Relaxed structures from a DFT study of the step SiMe3(NMe2) → SiMe3* + NMe2* on bare Si(100), with buckled dimers (p(2×2))

They can include metastable forms, forms that only their symmetry keeps from distorting, and reference structures, such as a clean host or a free molecule. Many lattices were held, and may come from another functional. Learned potentials proposed many of the starting structures, and made any amorphous part.

A slab (5 C, 31 H, 1 N and 57 Si atoms), relaxed in r2SCAN+rVV10 with the first 32 atoms held:
94
Lattice="10.8715 0 0 0 10.8715 0 0 0 23" pbc="T T F"
H 0.814 0.798 4.757
H 6.227 0.815 4.75
H 1.92 1.904 4.757
H 7.338 1.927 4.75
H 3.515 3.532 4.757
H 8.969 3.509 4.75
H 4.622 4.638 4.757
H 10.08 4.62 4.75
H 6.25 6.233 4.757
H 0.791 6.251 4.75
H 7.356 7.339 4.757
H 1.903 7.362 4.75
H 3.533 8.945 4.75
H 8.951 8.968 4.757
H 4.644 10.056 4.75
H 10.057 10.074 4.757
Si 0 0 5.678
Si 5.436 0 5.678
Si 2.718 2.718 5.678
Si 8.154 2.718 5.678
Si 0 5.436 5.678
Si 5.436 5.436 5.678
Si 2.718 8.154 5.678
Si 8.154 8.154 5.678
Si 4.077 1.359 7.037
Si 9.513 1.359 7.037
Si 1.359 4.077 7.037
Si 6.795 4.077 7.037
Si 4.077 6.795 7.037
Si 9.513 6.795 7.037
Si 1.359 9.513 7.037
Si 6.795 9.513 7.037
Si 8.144 0.009 8.394
Si 5.478 2.68 8.394
Si 10.823 2.768 8.388
Si 2.708 5.445 8.394
Si 8.17 5.42 8.391
Si 0.04 8.111 8.395
Si 5.394 8.196 8.386
Si 2.726 10.863 8.392
Si 1.331 1.385 9.642
Si 6.776 6.811 9.638
Si 4.101 4.065 9.662
Si 9.518 9.483 9.662
Si 6.823 1.348 9.842
Si 1.373 6.767 9.844
Si 4.061 9.53 9.836
Si 9.497 4.096 9.855
Si 10.864 0.003 10.965
Si 2.713 2.717 10.971
Si 5.468 5.423 10.973
Si 8.168 8.11 10.976
Si 5.438 0.005 11.232
Si 2.718 8.152 11.234
Si 8.152 2.722 11.265
Si 10.867 5.442 11.267
Si 9.674 1.368 12.514
Si 4.078 1.502 12.489
Si 1.356 3.923 12.51
Si 6.674 4.124 12.506
Si 4.203 6.763 12.474
Si 9.449 6.891 12.519
Si 6.838 9.399 12.462
Si 1.213 9.515 12.474
Si 2.027 0.688 13.218
Si 3.428 4.698 13.232
Si 8.9 10.166 13.233
Si 7.678 5.868 13.744
Si 5.991 7.623 13.763
Si 5.011 3.149 13.921
Si 10.444 8.571 13.9
Si 0.467 2.26 13.967
H 3.804 10.175 14.888
H 7.936 3.295 14.977
H 2.829 8.706 15.088
N 8.037 5.362 15.358
C 3.604 9.324 15.55
C 8.333 3.989 15.721
H 9.415 3.811 15.808
Si 5.194 8.374 15.85
H 8.324 7.332 16.028
H 6.557 10.438 15.993
C 8.56 6.308 16.325
H 9.654 6.238 16.418
H 4.074 6.257 16.486
H 3.204 9.718 16.49
C 6.409 9.565 16.638
H 7.869 3.743 16.686
H 7.388 9.127 16.839
C 4.862 6.877 16.925
H 5.751 6.249 17.025
H 8.126 6.127 17.318
H 6.003 9.927 17.588
H 4.533 7.178 17.924

A slab (5 C, 31 H, 1 N and 57 Si atoms), relaxed in rev-vdW-DF2 with the first 32 atoms held:
94
Lattice="10.8715 0 0 0 10.8715 0 0 0 23" pbc="T T F"
H 0.814 0.798 4.757
H 6.227 0.815 4.75
H 1.92 1.904 4.757
H 7.338 1.927 4.75
H 3.515 3.532 4.757
H 8.969 3.509 4.75
H 4.622 4.638 4.757
H 10.08 4.62 4.75
H 6.25 6.233 4.757
H 0.791 6.251 4.75
H 7.356 7.339 4.757
H 1.903 7.362 4.75
H 3.533 8.945 4.75
H 8.951 8.968 4.757
H 4.644 10.056 4.75
H 10.057 10.074 4.757
Si 0 0 5.678
Si 5.436 0 5.678
Si 2.718 2.718 5.678
Si 8.154 2.718 5.678
Si 0 5.436 5.678
Si 5.436 5.436 5.678
Si 2.718 8.154 5.678
Si 8.154 8.154 5.678
Si 4.077 1.359 7.037
Si 9.513 1.359 7.037
Si 1.359 4.077 7.037
Si 6.795 4.077 7.037
Si 4.077 6.795 7.037
Si 9.513 6.795 7.037
Si 1.359 9.513 7.037
Si 6.795 9.513 7.037
Si 8.144 0.009 8.404
Si 5.478 2.68 8.406
Si 10.822 2.768 8.4
Si 2.709 5.444 8.404
Si 8.169 5.42 8.402
Si 0.039 8.111 8.406
Si 5.394 8.196 8.398
Si 2.725 10.865 8.404
Si 1.331 1.386 9.668
Si 4.099 4.065 9.686
Si 6.777 6.81 9.662
Si 9.517 9.484 9.683
Si 6.824 1.348 9.858
Si 9.495 4.097 9.873
Si 1.373 6.765 9.859
Si 4.06 9.532 9.854
Si 10.862 0.003 10.998
Si 2.715 2.717 11.009
Si 5.467 5.421 11.007
Si 8.171 8.11 11.008
Si 5.439 0.008 11.256
Si 8.151 2.722 11.29
Si 10.868 5.444 11.291
Si 2.716 8.153 11.256
Si 4.092 1.506 12.534
Si 6.667 4.112 12.549
Si 4.198 6.767 12.511
Si 6.837 9.404 12.499
Si 1.21 9.506 12.511
Si 9.678 1.38 12.556
Si 1.346 3.923 12.553
Si 9.463 6.898 12.56
Si 2.03 0.687 13.259
Si 3.429 4.693 13.281
Si 8.91 10.166 13.278
Si 7.686 5.862 13.779
Si 5.992 7.624 13.807
Si 0.46 2.27 14.049
Si 5.025 3.134 14.016
Si 10.465 8.557 13.991
H 7.89 3.276 15.025
H 3.77 10.198 14.98
H 2.81 8.696 15.15
N 8.05 5.35 15.406
C 3.586 9.32 15.626
H 9.417 3.762 15.822
C 8.326 3.967 15.764
Si 5.195 8.375 15.903
H 6.577 10.449 16.028
H 8.383 7.327 16.067
H 9.708 6.2 16.45
C 8.604 6.29 16.367
H 4.084 6.234 16.537
H 3.183 9.686 16.587
H 7.881 3.727 16.75
C 6.426 9.573 16.684
H 7.411 9.123 16.881
C 4.87 6.866 16.984
H 5.771 6.242 17.094
H 8.175 6.12 17.375
H 6.026 9.944 17.643
H 4.527 7.171 17.988

A slab (5 C, 31 H, 1 N and 57 Si atoms), relaxed in PBEsol with the first 32 atoms held:
94
Lattice="10.8715 0 0 0 10.8715 0 0 0 23" pbc="T T F"
H 0.814 0.798 4.757
H 6.227 0.815 4.75
H 1.92 1.904 4.757
H 7.338 1.927 4.75
H 3.515 3.532 4.757
H 8.969 3.509 4.75
H 4.622 4.638 4.757
H 10.08 4.62 4.75
H 6.25 6.233 4.757
H 0.791 6.251 4.75
H 7.356 7.339 4.757
H 1.903 7.362 4.75
H 3.533 8.945 4.75
H 8.951 8.968 4.757
H 4.644 10.056 4.75
H 10.057 10.074 4.757
Si 0 0 5.678
Si 5.436 0 5.678
Si 2.718 2.718 5.678
Si 8.154 2.718 5.678
Si 0 5.436 5.678
Si 5.436 5.436 5.678
Si 2.718 8.154 5.678
Si 8.154 8.154 5.678
Si 4.077 1.359 7.037
Si 9.513 1.359 7.037
Si 1.359 4.077 7.037
Si 6.795 4.077 7.037
Si 4.077 6.795 7.037
Si 9.513 6.795 7.037
Si 1.359 9.513 7.037
Si 6.795 9.513 7.037
Si 8.144 0.01 8.394
Si 5.48 2.679 8.395
Si 10.818 2.773 8.388
Si 2.708 5.445 8.394
Si 8.169 5.42 8.388
Si 0.041 8.11 8.396
Si 5.389 8.201 8.385
Si 2.725 10.864 8.39
Si 1.328 1.385 9.64
Si 6.773 6.812 9.633
Si 4.1 4.064 9.665
Si 9.518 9.482 9.664
Si 6.825 1.349 9.84
Si 1.374 6.766 9.842
Si 4.056 9.535 9.834
Si 9.492 4.101 9.853
Si 10.865 0.003 10.969
Si 2.71 2.715 10.973
Si 5.466 5.428 10.976
Si 8.162 8.112 10.977
Si 5.435 0.009 11.224
Si 2.715 8.156 11.228
Si 8.151 2.725 11.261
Si 10.863 5.447 11.26
Si 9.686 1.387 12.509
Si 4.089 1.511 12.487
Si 1.337 3.915 12.501
Si 6.663 4.115 12.505
Si 4.204 6.776 12.471
Si 9.454 6.902 12.515
Si 6.828 9.403 12.459
Si 1.203 9.502 12.476
Si 2.018 0.696 13.182
Si 3.434 4.685 13.17
Si 8.918 10.162 13.176
Si 7.675 5.87 13.729
Si 5.992 7.627 13.771
Si 5.008 3.152 13.939
Si 10.44 8.568 13.923
Si 0.465 2.265 13.989
H 3.771 10.196 14.911
H 7.794 3.294 14.981
H 2.81 8.696 15.092
N 8.044 5.352 15.348
H 9.403 3.726 15.644
C 3.586 9.323 15.566
C 8.317 3.972 15.68
Si 5.185 8.379 15.861
H 8.363 7.324 16.012
H 6.605 10.424 15.991
C 8.605 6.285 16.299
H 9.713 6.213 16.361
H 4.104 6.222 16.49
H 3.182 9.697 16.524
C 6.42 9.556 16.648
H 7.951 3.743 16.701
C 4.868 6.877 16.942
H 7.391 9.08 16.865
H 5.785 6.278 17.068
H 8.198 6.101 17.316
H 6.011 9.94 17.6
H 4.506 7.186 17.939
